Relaxed structures from a DFT study of a vacancy of N in free-standing monolayer h-BN

They can include metastable forms and reference structures, such as a clean host or a free molecule. Learned potentials proposed many of the starting structures, and made any amorphous part.

A slab (B81N80, charge -2, net moment 1 μB), relaxed in r2SCAN+rVV10:
161
Lattice="22.4948 0 0 -11.2474 19.4811 0 0 0 16" pbc="T T F"
N 9.875 18.69 7.205
B 8.728 19.393 7.515
B 9.933 17.396 7.664
N 7.42 18.718 7.741
N 19.961 1.372 7.76
N 17.466 1.417 7.876
B 18.759 2.102 7.89
N 8.693 16.585 7.893
B 7.452 17.297 7.868
B 6.218 19.449 7.871
B 16.248 2.141 8.012
N 6.196 16.568 8.023
N 11.21 16.702 8.023
N 4.954 18.736 8.013
N 14.982 1.43 8.094
N 16.252 3.592 8.079
N 18.762 3.554 8.082
B 17.528 4.286 8.118
N 7.47 14.428 8.147
N 9.987 14.476 8.104
B 6.22 15.143 8.138
B 8.72 15.182 8.053
B 11.225 15.27 8.124
B 4.965 17.297 8.075
B 3.731 19.464 8.109
B 21.266 1.876 8.168
B 13.752 2.157 8.196
N 13.755 3.606 8.203
B 20.053 4.209 8.222
B 15.016 4.319 8.158
N 17.513 5.742 8.203
N 15.009 5.769 8.201
B 13.765 6.5 8.245
B 16.27 6.477 8.218
N 8.745 12.291 8.241
N 11.245 12.309 8.233
B 7.486 13.001 8.235
B 9.994 13.045 8.191
N 4.969 14.412 8.248
N 12.473 14.506 8.248
N 3.714 16.573 8.207
N 2.478 18.745 8.228
N 12.499 1.438 8.292
N -1.213 3.445 8.306
B 12.515 4.333 8.282
N -2.474 5.695 8.298
N 12.512 5.782 8.282
B -3.717 6.436 8.271
B 11.265 6.51 8.334
N -3.738 7.9 8.322
N 13.757 7.95 8.259
N 16.256 7.93 8.261
N 11.261 7.957 8.314
B -4.985 8.64 8.307
B 10.01 8.685 8.34
B 12.509 8.684 8.28
B 15.009 8.669 8.267
N -5.001 10.095 8.343
N 10.005 10.129 8.299
N 12.501 10.131 8.273
N 14.996 10.119 8.29
B -6.251 10.839 8.329
B 8.752 10.854 8.304
B 11.251 10.867 8.267
B 13.747 10.863 8.282
N 6.236 12.264 8.312
N 13.735 12.31 8.292
B -7.518 13.042 8.34
B 4.981 12.978 8.319
B 12.484 13.062 8.256
B 3.725 15.135 8.271
B -8.794 15.265 8.33
B 2.478 17.301 8.265
B -10.11 17.547 8.279
B 1.244 19.473 8.308
B 0.198 0.965 8.413
B 11.262 2.166 8.377
N 11.265 3.614 8.364
B 10.021 4.341 8.436
N 10.019 5.788 8.408
B -1.234 6.421 8.395
N -1.247 7.888 8.418
N 8.764 7.957 8.406
B -2.492 8.618 8.383
B 7.508 8.676 8.424
N -2.504 10.075 8.41
N 4.996 10.098 8.437
N 7.503 10.117 8.368
B -3.752 10.81 8.392
B -1.258 10.796 8.442
B 3.738 10.807 8.435
B 6.244 10.828 8.374
N 1.233 12.243 8.441
N 3.732 12.249 8.389
N -6.264 12.289 8.361
N -3.761 12.259 8.422
B -5.012 12.999 8.411
B -0.015 12.967 8.446
B 2.482 12.968 8.398
N -0.018 14.412 8.439
N 2.475 14.41 8.359
N -7.531 14.49 8.373
B 1.231 15.135 8.388
B -6.273 15.185 8.444
N 1.229 16.579 8.361
N -8.813 16.714 8.385
B -0.012 17.306 8.413
N -0.004 18.751 8.402
N 10.019 1.444 8.47
B 8.777 2.172 8.548
N 8.779 3.62 8.533
B 0.013 4.205 8.466
N 0.008 5.696 8.47
N 7.525 5.791 8.541
B 1.246 6.438 8.53
B 8.768 6.512 8.453
N 1.246 7.9 8.503
N 3.754 7.93 8.535
N 6.262 7.951 8.494
B -0.004 8.616 8.461
B 2.491 8.63 8.506
B 5 8.656 8.492
N -0.009 10.071 8.46
N 2.49 10.08 8.471
B 1.237 10.796 8.459
N -1.263 12.245 8.453
B -2.512 12.976 8.45
N -5.016 14.441 8.451
N -2.514 14.421 8.473
B -1.265 15.14 8.463
B -3.765 15.154 8.484
N -6.267 16.62 8.512
N -3.757 16.595 8.526
N -1.26 16.584 8.47
B -2.507 17.313 8.515
B -7.535 17.366 8.514
N -2.49 18.756 8.538
N -10.073 19.003 8.464
B -1.244 19.479 8.473
B 7.511 0.003 8.606
B 2.497 0.052 8.648
N 7.543 1.449 8.631
B 1.352 2.093 8.629
N 1.296 3.564 8.613
B 7.528 4.344 8.591
N 2.516 5.757 8.609
N 5.027 5.789 8.628
B 3.756 6.483 8.596
B 6.267 6.507 8.558
B -5.013 17.327 8.559
N -7.485 18.789 8.639
N -4.981 18.765 8.63
B 5.011 0.014 8.688
B 6.299 2.176 8.701
N 6.294 3.625 8.686
B 2.518 4.301 8.669
B 5.033 4.344 8.697
N 2.64 1.477 8.795
N 5.077 1.456 8.765
B 3.834 2.185 8.79
N 3.805 3.632 8.754

A slab (B81N80, charge +1), relaxed in HSE06:
161
Lattice="22.4557 0 0 -11.2278 19.4472 0 0 0 16" pbc="T T F"
B 0 0.012 7.983
B 4.989 0.003 7.983
B 7.484 0.002 7.983
B 9.98 0.002 7.981
B 12.476 0.002 7.979
B 14.973 0.002 7.978
B 17.467 0.003 7.978
N 2.45 1.437 7.976
N 4.97 1.443 7.975
N 7.476 1.443 7.976
N 9.978 1.442 7.978
N 12.478 1.442 7.98
N 14.98 1.443 7.982
N 17.486 1.443 7.982
N 20.007 1.437 7.982
B -1.237 2.155 7.982
B 1.237 2.155 7.976
B 3.733 2.165 7.973
B 6.232 2.163 7.974
B 8.731 2.162 7.977
B 11.228 2.162 7.981
B 13.726 2.162 7.984
B 16.224 2.163 7.985
B 18.724 2.165 7.985
N -1.222 3.564 7.986
N 1.222 3.564 7.975
N 3.73 3.594 7.97
N 6.23 3.6 7.971
N 8.73 3.602 7.977
N 11.228 3.602 7.984
N 13.727 3.602 7.99
N 16.226 3.6 7.994
N 18.726 3.594 7.992
B 0 4.327 7.982
B 2.494 4.311 7.972
B 4.991 4.322 7.97
B 7.485 4.322 7.974
B 9.98 4.322 7.982
B 12.476 4.322 7.991
B 14.971 4.322 7.997
B 17.466 4.322 7.998
B 19.962 4.311 7.993
N -2.486 5.744 8
N 0 5.748 7.986
N 2.487 5.744 7.974
N 4.985 5.756 7.971
N 7.483 5.761 7.976
N 9.98 5.762 7.987
N 12.477 5.762 7.999
N 14.974 5.761 8.007
N 17.471 5.756 8.008
B -3.741 6.477 8.009
B -1.249 6.48 7.996
B 1.25 6.48 7.982
B 3.742 6.477 7.974
B 6.238 6.482 7.975
B 8.733 6.483 7.984
B 11.228 6.483 7.997
B 13.723 6.483 8.008
B 16.218 6.482 8.013
N -3.739 7.914 8.018
N -1.247 7.913 8.003
N 1.247 7.913 7.987
N 3.74 7.914 7.977
N 6.236 7.92 7.977
N 8.732 7.922 7.988
N 11.228 7.923 8.003
N 13.724 7.922 8.016
N 16.22 7.92 8.022
B -4.99 8.641 8.024
B -2.496 8.641 8.014
B 0 8.64 7.997
B 2.496 8.641 7.983
B 4.99 8.641 7.977
B 7.486 8.643 7.983
B 9.981 8.643 7.997
B 12.475 8.643 8.012
B 14.97 8.643 8.023
N -4.99 10.081 8.029
N -2.495 10.079 8.018
N 0 10.078 8
N 2.495 10.079 7.985
N 4.99 10.081 7.979
N 7.486 10.084 7.985
N 9.981 10.085 8
N 12.476 10.085 8.016
N 14.97 10.084 8.028
B -6.238 10.804 8.03
B -3.743 10.803 8.025
B -1.248 10.802 8.01
B 1.248 10.802 7.993
B 3.744 10.803 7.982
B 6.239 10.804 7.981
B 8.734 10.804 7.992
B 11.228 10.804 8.009
B 13.723 10.804 8.024
N -6.24 12.246 8.03
N -3.744 12.244 8.025
N -1.248 12.242 8.009
N 1.248 12.242 7.993
N 3.745 12.244 7.982
N 6.241 12.246 7.981
N 8.735 12.248 7.991
N 11.228 12.248 8.008
N 13.721 12.248 8.024
B -7.487 12.966 8.026
B -4.992 12.965 8.026
B -2.496 12.964 8.015
B 0 12.964 7.999
B 2.496 12.964 7.986
B 4.992 12.965 7.98
B 7.488 12.966 7.985
B 9.981 12.965 7.998
B 12.475 12.965 8.015
N -7.491 14.413 8.02
N -4.994 14.408 8.02
N -2.497 14.406 8.01
N 0 14.405 7.995
N 2.498 14.406 7.983
N 4.995 14.408 7.978
N 7.492 14.413 7.982
N 9.983 14.413 7.995
N 12.473 14.413 8.011
B -8.737 15.13 8.012
B -6.24 15.126 8.016
B -3.744 15.126 8.011
B -1.248 15.126 7.999
B 1.249 15.126 7.987
B 3.745 15.126 7.979
B 6.241 15.126 7.979
B 8.737 15.13 7.987
B 11.228 15.126 8
N -8.744 16.583 8.003
N -6.246 16.572 8.005
N -3.748 16.569 8.001
N -1.249 16.568 7.992
N 1.25 16.568 7.983
N 3.748 16.569 7.977
N 6.246 16.572 7.977
N 8.745 16.583 7.983
N 11.228 16.581 7.995
B -7.488 17.286 7.999
B -4.993 17.288 7.998
B -2.496 17.288 7.993
B 0 17.288 7.985
B 2.497 17.288 7.979
B 4.993 17.288 7.976
B 7.489 17.286 7.979
B 9.989 17.293 7.986
B 12.467 17.293 7.995
N -7.497 18.734 7.988
N -4.999 18.732 7.988
N -2.499 18.73 7.985
N 0 18.729 7.981
N 2.5 18.73 7.978
N 4.999 18.732 7.976
N 7.498 18.734 7.978
N -10 18.768 7.988
N 10.001 18.768 7.982
B -8.728 19.445 7.984
B 8.728 19.445 7.98

A slab (B81N80, net moment 1 μB), relaxed in HSE06:
161
Lattice="22.4557 0 0 -11.2278 19.4472 0 0 0 16" pbc="T T F"
N -2.467 5.709 7.744
B -3.718 6.447 7.749
N -3.73 7.896 7.733
B -4.979 8.629 7.741
B -2.488 8.625 7.743
N -4.987 10.075 7.732
B -6.236 10.805 7.739
B -3.741 10.797 7.742
N -6.243 12.251 7.735
B -7.492 12.982 7.742
B -4.995 12.969 7.749
N -7.501 14.43 7.74
B -0.07 0.162 7.794
B -1.144 2.019 7.793
N -1.184 3.496 7.75
N 18.743 3.573 7.834
B -2.446 4.252 7.766
B 17.49 4.302 7.841
N 0.008 5.73 7.841
N 17.483 5.742 7.785
B -1.235 6.453 7.771
B 16.233 6.47 7.801
N -1.241 7.899 7.763
N 13.73 7.922 7.83
N 16.227 7.913 7.767
B 0.001 8.627 7.814
B 12.482 8.647 7.848
B 14.979 8.641 7.784
N -2.494 10.071 7.75
N -0.001 10.071 7.817
N 12.479 10.09 7.819
N 14.973 10.085 7.76
B -1.248 10.794 7.79
B 11.231 10.814 7.845
B 13.725 10.812 7.777
N -3.747 12.242 7.755
N -1.252 12.238 7.812
N 11.229 12.258 7.829
N 13.719 12.258 7.759
B -2.5 12.962 7.796
B 12.473 12.985 7.785
N -5.001 14.413 7.768
N -2.503 14.405 7.828
N 12.467 14.432 7.774
B -6.249 15.141 7.761
B -3.751 15.13 7.815
B -8.75 15.165 7.751
B 11.223 15.157 7.825
N -8.764 16.618 7.752
N -6.254 16.584 7.791
N 11.219 16.606 7.826
B -7.504 17.312 7.792
B -10.015 17.365 7.769
N -10.038 18.836 7.757
B 2.47 0.027 7.905
B 4.974 0.009 7.94
B 18.747 2.143 7.943
N 16.236 3.592 7.911
B 0.01 4.286 7.89
B 14.985 4.315 7.909
N 12.484 5.762 7.922
N 14.983 5.756 7.857
B 1.247 6.464 7.904
B 11.235 6.484 7.932
B 13.733 6.48 7.869
N 1.248 7.907 7.873
N 11.234 7.926 7.898
B 2.493 8.633 7.908
B 9.986 8.648 7.913
N 2.493 10.075 7.897
N 4.99 10.081 7.942
N 7.489 10.088 7.938
N 9.985 10.091 7.889
B 1.245 10.795 7.865
B 3.741 10.799 7.926
B 6.239 10.805 7.944
B 8.736 10.811 7.912
N 1.244 12.238 7.883
N 3.74 12.24 7.938
N 8.736 12.254 7.91
B -0.005 12.959 7.863
B 2.491 12.96 7.927
B 7.487 12.972 7.944
B 9.982 12.981 7.873
N -0.006 14.402 7.897
N 9.982 14.426 7.882
B -1.255 15.124 7.882
B 1.241 15.122 7.947
B 8.735 15.144 7.947
N -3.754 16.571 7.858
N -1.256 16.566 7.923
B -5.003 17.295 7.854
B -2.504 17.288 7.914
B 9.982 17.326 7.934
N -7.508 18.75 7.866
N -5.004 18.735 7.919
B 7.476 0.003 7.965
B 9.975 0 7.991
B 12.473 -0.001 8.017
N 4.975 1.446 8.02
N 7.478 1.444 8.009
N 9.979 1.442 8.011
N 12.478 1.44 8.013
N 14.98 1.438 8.011
N 17.486 1.434 8.004
N 20.001 1.417 7.967
B 6.229 2.163 8.031
B 8.73 2.162 8.016
B 11.23 2.161 8.008
B 13.73 2.159 7.996
B 16.235 2.153 7.977
N 8.734 3.603 8.023
N 11.233 3.602 7.994
N 13.733 3.599 7.959
B 7.486 4.323 8.034
B 9.984 4.323 7.999
B 12.484 4.321 7.959
N 2.492 5.746 7.989
N 4.99 5.76 8.035
N 7.488 5.764 8.017
N 9.986 5.765 7.975
B 3.74 6.474 7.994
B 6.239 6.483 8.011
B 8.737 6.485 7.982
N 3.742 7.915 7.954
N 6.24 7.923 7.978
N 8.737 7.926 7.953
B 4.99 8.64 7.958
B 7.488 8.646 7.956
N 6.239 12.247 7.95
B 4.988 12.963 7.961
N 2.49 14.401 7.959
N 4.987 14.403 7.99
N 7.488 14.414 7.97
B 3.738 15.122 7.995
B 6.235 15.125 8.003
N 1.241 16.563 7.982
N 3.738 16.563 8.026
N 6.234 16.564 8.04
N 8.737 16.587 7.987
B -0.007 17.285 7.97
B 2.49 17.284 8.016
B 4.986 17.283 8.046
B 7.481 17.285 8.035
N -2.503 18.729 7.959
N -0.005 18.726 7.998
N 2.492 18.725 8.031
N 9.981 18.774 7.965
B 3.741 19.445 8.037
B 6.235 19.443 8.046
B 8.716 19.437 8.007
N 2.464 1.446 8.107
B 3.726 2.164 8.079
N 1.236 3.573 8.096
N 3.738 3.6 8.105
N 6.236 3.603 8.057
B 2.489 4.306 8.065
B 4.988 4.321 8.069
N 4.987 18.724 8.056
N 7.476 18.721 8.054
B 1.227 2.15 8.268

A slab (B81N80, net moment 1 μB), relaxed in HSE06:
161
Lattice="22.4557 0 0 -11.2278 19.4472 0 0 0 16" pbc="T T F"
N 2.373 1.437 7.749
N 4.931 1.442 7.749
N 7.457 1.442 7.744
N 9.972 1.442 7.747
B 8.715 2.158 7.749
B 4.959 0.003 7.778
B 7.467 0.002 7.758
B 9.974 0.002 7.759
B 12.482 0.002 7.766
B 14.989 0.003 7.773
B 17.496 0.004 7.794
N 12.484 1.442 7.753
N 14.999 1.442 7.756
N 17.525 1.442 7.759
N 20.082 1.437 7.755
B -1.075 2.14 7.787
B 1.074 2.139 7.788
B 3.658 2.152 7.765
B 6.195 2.156 7.753
B 11.228 2.158 7.753
B 13.741 2.158 7.758
B 16.26 2.156 7.762
B 18.797 2.152 7.771
N 3.704 3.589 7.822
N 6.211 3.595 7.774
N 8.72 3.598 7.762
N 11.228 3.599 7.763
N 13.736 3.598 7.77
N 16.244 3.596 7.783
N 18.751 3.589 7.825
B 4.961 4.31 7.821
B 7.467 4.314 7.784
B 9.974 4.316 7.775
B 12.481 4.315 7.779
B 14.988 4.314 7.793
B 17.494 4.31 7.827
N 7.474 5.755 7.82
N 9.976 5.756 7.804
N 12.479 5.756 7.809
N 14.982 5.755 7.829
B 8.726 6.475 7.829
B 11.228 6.475 7.824
B 13.73 6.475 7.835
N -3.752 16.573 7.824
N -1.251 16.573 7.815
N 1.251 16.573 7.824
N 3.753 16.573 7.845
B -5.004 17.293 7.822
B -2.503 17.292 7.799
B 0 17.292 7.802
B 2.503 17.292 7.815
B 5.004 17.293 7.844
N -7.515 18.736 7.843
N -5.013 18.733 7.775
N -2.507 18.732 7.766
N 0 18.732 7.772
N 2.507 18.733 7.78
N 5.013 18.733 7.794
B 2.461 0.008 7.887
B 19.996 0.009 7.898
B -2.462 4.301 7.924
B 2.462 4.3 7.923
N 4.973 5.751 7.871
N 17.482 5.751 7.878
B -3.728 6.472 7.934
B 3.728 6.472 7.929
B 6.225 6.473 7.86
B 16.231 6.473 7.869
N -3.736 7.916 7.95
N 3.736 7.916 7.945
N 6.231 7.915 7.892
N 8.729 7.916 7.866
N 11.228 7.916 7.861
N 13.727 7.916 7.871
N 16.225 7.915 7.899
B -4.985 8.638 7.927
B 4.984 8.638 7.923
B 7.48 8.637 7.892
B 9.978 8.637 7.882
B 12.477 8.636 7.883
B 14.975 8.637 7.896
N -4.988 10.081 7.932
N 4.989 10.081 7.932
N 7.483 10.079 7.918
N 9.98 10.078 7.92
N 12.476 10.078 7.92
N 14.972 10.079 7.919
B -6.237 10.802 7.927
B -3.743 10.807 7.937
B 3.743 10.807 7.94
B 6.237 10.803 7.929
B 8.732 10.8 7.932
B 11.228 10.799 7.938
B 13.724 10.8 7.931
N -6.24 12.245 7.928
N -3.745 12.249 7.918
N 3.745 12.249 7.927
N 6.24 12.245 7.935
N -1.248 12.251 7.923
N 1.249 12.251 7.926
B -7.488 12.967 7.943
B -4.993 12.969 7.913
B -2.497 12.971 7.905
B 0 12.971 7.908
B 2.497 12.971 7.914
B 4.993 12.969 7.925
N -7.491 14.41 7.942
N -4.996 14.411 7.891
N -2.499 14.412 7.872
N 0 14.413 7.873
N 2.499 14.412 7.885
N 4.996 14.411 7.91
B -6.245 15.132 7.903
B -3.749 15.132 7.862
B -1.25 15.132 7.853
B 1.25 15.132 7.86
B 3.749 15.132 7.88
B 6.245 15.132 7.922
N -6.251 16.574 7.873
N 6.252 16.574 7.896
B -7.501 17.296 7.901
B 7.501 17.296 7.92
N 7.516 18.736 7.861
N -1.207 3.577 7.954
N 1.207 3.577 7.955
B 0 4.341 7.989
N -2.479 5.748 7.969
N 2.479 5.748 7.967
N 0 5.773 8.024
B -1.246 6.487 8.006
B 1.246 6.487 8.005
N -1.247 7.927 8.002
N 1.247 7.927 8.001
B -2.494 8.645 7.973
B 0 8.648 7.996
B 2.494 8.645 7.971
N -2.495 10.087 7.957
N 0 10.089 7.972
N 2.495 10.087 7.958
B -1.248 10.809 7.953
B 1.248 10.809 7.954
N 8.734 12.243 7.957
N 11.228 12.241 7.973
N 13.722 12.243 7.955
B 7.488 12.967 7.95
B 9.981 12.964 7.981
B 12.475 12.963 7.979
N 7.492 14.41 7.955
N 9.983 14.406 8.009
N 12.474 14.406 8.006
B 8.739 15.132 7.987
B 11.228 15.127 8.033
B 13.717 15.132 7.976
N -8.745 16.576 7.975
N 8.746 16.577 7.99
B 12.465 17.299 8.046
N 11.228 16.571 8.076
B 9.992 17.3 8.054
N -9.999 18.751 8.084
N 10.001 18.752 8.093
B 0.002 0.025 8.256

A slab (B81N80, charge -1), relaxed in HSE06:
161
Lattice="22.4557 0 0 -11.2278 19.4472 0 0 0 16" pbc="T T F"
B 1.038 2.173 7.592
B 12.478 0 7.726
N 4.923 1.447 7.734
N 7.452 1.444 7.734
N 9.971 1.442 7.728
N 12.487 1.441 7.719
N 15.006 1.438 7.71
N 17.539 1.432 7.705
N 20.103 1.409 7.707
N 2.36 1.45 7.679
B 16.284 2.146 7.75
B 3.638 2.154 7.694
B 6.185 2.157 7.717
B 8.712 2.158 7.726
B 11.231 2.157 7.731
B 13.752 2.154 7.737
N 3.707 3.599 7.707
N 6.214 3.599 7.704
N 8.725 3.6 7.73
B 4.957 4.312 7.736
B 7.468 4.315 7.737
N 2.5 18.728 7.716
N 5.003 18.724 7.692
B 3.761 19.445 7.697
B 6.269 19.443 7.697
B 7.451 0.005 7.801
B 9.966 0.001 7.762
B 19.982 0 7.833
B 18.85 2.125 7.781
N 11.236 3.599 7.76
N 13.75 3.595 7.795
B 9.981 4.316 7.769
B 12.496 4.313 7.811
N 4.978 5.757 7.815
N 7.481 5.759 7.789
N 9.986 5.758 7.824
B 6.227 6.475 7.831
B 8.733 6.477 7.838
N 1.241 16.569 7.818
N 3.742 16.566 7.781
N 6.24 16.563 7.825
B -0.01 17.29 7.819
B 2.495 17.288 7.765
B 4.998 17.287 7.758
N -2.517 18.733 7.811
N -0.008 18.73 7.76
N 7.498 18.717 7.753
B 4.932 0.013 7.859
N 1.222 3.6 7.886
N 16.267 3.586 7.851
B 2.461 4.307 7.859
B 15.014 4.304 7.872
N 12.493 5.755 7.886
B 3.729 6.474 7.92
B 11.24 6.475 7.892
N 6.236 7.919 7.895
N 8.737 7.919 7.906
B 4.986 8.639 7.944
B 7.485 8.64 7.923
B 4.989 12.967 7.94
N 2.489 14.408 7.898
N 4.988 14.406 7.891
B 1.24 15.129 7.891
B 3.741 15.128 7.853
B 6.239 15.129 7.898
N -1.262 16.573 7.891
B -2.516 17.294 7.894
B 7.494 17.291 7.857
N -5.029 18.74 7.875
B 2.407 0.05 8.001
B -0.901 1.962 7.996
N 18.786 3.56 7.988
B 17.536 4.281 7.983
N 14.999 5.746 7.974
N 2.488 5.756 7.976
B 13.748 6.469 7.972
N 3.74 7.921 7.973
N 11.238 7.918 7.97
B 9.987 8.64 7.971
B 12.488 8.637 8.05
N 2.494 10.086 8.043
N 4.99 10.083 7.967
N 7.488 10.083 7.97
N 9.986 10.083 8.037
B 3.74 10.804 7.991
B 6.238 10.804 7.968
B 8.736 10.806 8.021
N 1.242 12.248 8.027
N 3.74 12.246 7.963
N 6.238 12.246 7.969
B -0.007 12.969 8.039
B 2.491 12.967 7.962
B 7.487 12.971 8.002
N -0.009 14.411 7.966
N 7.486 14.409 7.981
B -1.26 15.133 7.972
B 8.733 15.142 8.049
N -3.765 16.579 7.986
N 8.734 16.575 8.004
B -5.022 17.305 7.993
N -7.545 18.761 8.001
N 17.503 5.729 8.11
B 1.248 6.474 8.116
B 16.255 6.455 8.081
N 1.252 7.924 8.132
N 13.738 7.913 8.056
B 2.493 8.641 8.051
B 14.988 8.631 8.135
N 12.482 10.081 8.123
B 1.245 10.805 8.079
B 11.233 10.808 8.111
N -1.254 12.249 8.118
N 8.735 12.248 8.054
B -2.503 12.972 8.126
B 9.981 12.978 8.13
N -2.508 14.415 8.059
B -3.76 15.14 8.07
N -6.268 16.594 8.115
B -7.526 17.33 8.139
B 9.975 17.323 8.132
N 9.968 18.751 8.111
B -2.397 4.223 8.2
B 0.011 4.304 8.156
N 0.016 5.758 8.227
B -3.697 6.434 8.214
N -3.722 7.894 8.245
N 16.237 7.904 8.154
B -4.969 8.622 8.214
B 0.003 8.637 8.194
N -4.984 10.075 8.231
N -2.493 10.081 8.229
N 0 10.085 8.158
N 14.977 10.078 8.191
B -6.233 10.803 8.222
B -3.741 10.803 8.222
B -1.249 10.804 8.174
B 13.728 10.807 8.185
N -6.244 12.252 8.233
N -3.749 12.25 8.19
N 11.228 12.25 8.171
N 13.72 12.252 8.234
B -7.493 12.985 8.243
B -4.998 12.977 8.198
B 12.472 12.983 8.231
N -7.504 14.432 8.246
N -5.006 14.421 8.158
N 9.978 14.418 8.157
B -6.258 15.153 8.18
B 11.219 15.159 8.247
N -1.15 3.495 8.283
N -2.451 5.705 8.267
B -1.229 6.46 8.274
N -1.238 7.914 8.266
B -2.484 8.63 8.256
N 12.465 14.426 8.277
B -8.756 15.173 8.27
N -8.771 16.621 8.263
N 11.211 16.598 8.286
B -10.027 17.38 8.304
N -10.056 18.838 8.322
B 22.34 0.175 8.408

A slab (B81N80, charge +1), relaxed in rev-vdW-DF2:
161
Lattice="22.5838 0 0 -11.2919 19.5581 0 0 0 16" pbc="T T F"
B 0 0.011 8.015
B 5.017 0.003 7.994
B 7.526 0.002 7.985
B 10.037 0.002 7.985
B 12.547 0.002 7.992
B 15.058 0.002 8.003
B 17.566 0.003 8.014
N 2.465 1.446 8.005
N 20.119 1.446 8.019
N 4.999 1.451 7.995
N 7.519 1.451 7.988
N 10.035 1.45 7.989
N 12.549 1.45 7.997
N 15.065 1.451 8.008
N 17.585 1.451 8.017
B -1.245 2.168 8.017
B 1.245 2.168 8.009
B 3.754 2.177 8
B 6.268 2.175 7.992
B 8.78 2.175 7.99
B 11.292 2.174 7.996
B 13.803 2.175 8.005
B 16.316 2.175 8.015
B 18.829 2.177 8.019
N -1.23 3.585 8.017
N 1.23 3.585 8.009
N 3.751 3.615 8
N 6.266 3.621 7.995
N 8.779 3.622 7.995
N 11.292 3.622 8.001
N 13.805 3.622 8.011
N 16.318 3.621 8.018
N 18.832 3.615 8.021
B 2.508 4.336 8.004
B 5.019 4.346 7.998
B 7.528 4.347 7.996
B 10.037 4.347 8
B 12.547 4.347 8.008
B 15.056 4.347 8.016
B 17.565 4.346 8.021
B 20.076 4.336 8.019
B 0 4.352 8.012
N -2.501 5.777 8.017
N 0 5.781 8.009
N 2.501 5.777 8.002
N 5.014 5.789 7.999
N 7.525 5.793 8
N 10.036 5.795 8.005
N 12.547 5.795 8.013
N 15.059 5.793 8.019
N 17.57 5.789 8.021
B -3.763 6.514 8.017
B -1.257 6.517 8.011
B 1.257 6.517 8.004
B 3.763 6.514 8
B 6.274 6.519 8
B 8.783 6.52 8.004
B 11.292 6.52 8.011
B 13.801 6.52 8.017
B 16.31 6.519 8.02
N -3.761 7.959 8.013
N -1.254 7.958 8.006
N 1.254 7.958 8
N 3.761 7.959 7.998
N 6.272 7.965 8.001
N 8.782 7.968 8.008
N 11.292 7.968 8.014
N 13.802 7.968 8.019
N 16.312 7.965 8.018
B -5.019 8.69 8.014
B -2.51 8.69 8.007
B 0 8.69 8
B 2.51 8.69 7.997
B 5.019 8.69 7.999
B 7.529 8.692 8.005
B 10.037 8.692 8.012
B 12.546 8.692 8.017
B 15.055 8.692 8.018
N -5.019 10.138 8.009
N -2.509 10.136 8
N 0 10.135 7.994
N 2.509 10.136 7.993
N 5.019 10.138 7.998
N 7.528 10.141 8.007
N 10.037 10.142 8.015
N 12.546 10.142 8.018
N 15.055 10.141 8.016
B -6.274 10.865 8.01
B -3.765 10.864 8.001
B -1.255 10.864 7.993
B 1.255 10.864 7.991
B 3.765 10.864 7.994
B 6.274 10.865 8.003
B 8.783 10.865 8.012
B 11.292 10.865 8.017
B 13.801 10.865 8.017
N -6.276 12.316 8.006
N -3.766 12.313 7.995
N -1.255 12.312 7.987
N 1.255 12.312 7.986
N 3.766 12.313 7.993
N 6.276 12.316 8.003
N 8.784 12.317 8.013
N 11.292 12.318 8.018
N 13.799 12.317 8.015
B -7.53 13.04 8.009
B -5.02 13.039 7.998
B -2.51 13.038 7.988
B 0 13.038 7.984
B 2.51 13.038 7.988
B 5.02 13.039 7.998
B 7.53 13.04 8.009
B 10.038 13.039 8.016
B 12.546 13.039 8.016
N -7.534 14.494 8.006
N -5.023 14.49 7.993
N -2.512 14.488 7.983
N 0 14.488 7.981
N 2.512 14.488 7.987
N 5.023 14.49 7.999
N 7.534 14.494 8.011
N 10.04 14.494 8.017
N 12.544 14.495 8.015
B -8.787 15.216 8.01
B -6.276 15.212 7.998
B -3.766 15.212 7.986
B -1.255 15.212 7.98
B 1.255 15.212 7.983
B 3.766 15.212 7.993
B 6.276 15.212 8.006
B 8.787 15.216 8.015
B 11.292 15.211 8.017
N -8.794 16.676 8.008
N -6.282 16.666 7.995
N -3.769 16.664 7.984
N -1.256 16.662 7.979
N 1.256 16.662 7.984
N 3.769 16.664 7.995
N 6.282 16.666 8.008
N 8.794 16.676 8.016
N 11.292 16.675 8.017
B -7.531 17.385 8.001
B -5.021 17.386 7.988
B -2.511 17.386 7.981
B 0 17.386 7.982
B 2.511 17.386 7.991
B 5.021 17.386 8.003
B 7.531 17.385 8.014
B 10.046 17.391 8.017
B 12.538 17.391 8.013
N -7.54 18.841 8
N -5.027 18.838 7.988
N -2.514 18.836 7.982
N 0 18.836 7.985
N 2.514 18.836 7.995
N 5.027 18.838 8.007
N 7.54 18.841 8.016
N -10.057 18.874 8.011
N 10.057 18.874 8.018
B -8.778 19.555 8.005
B 8.778 19.555 8.018
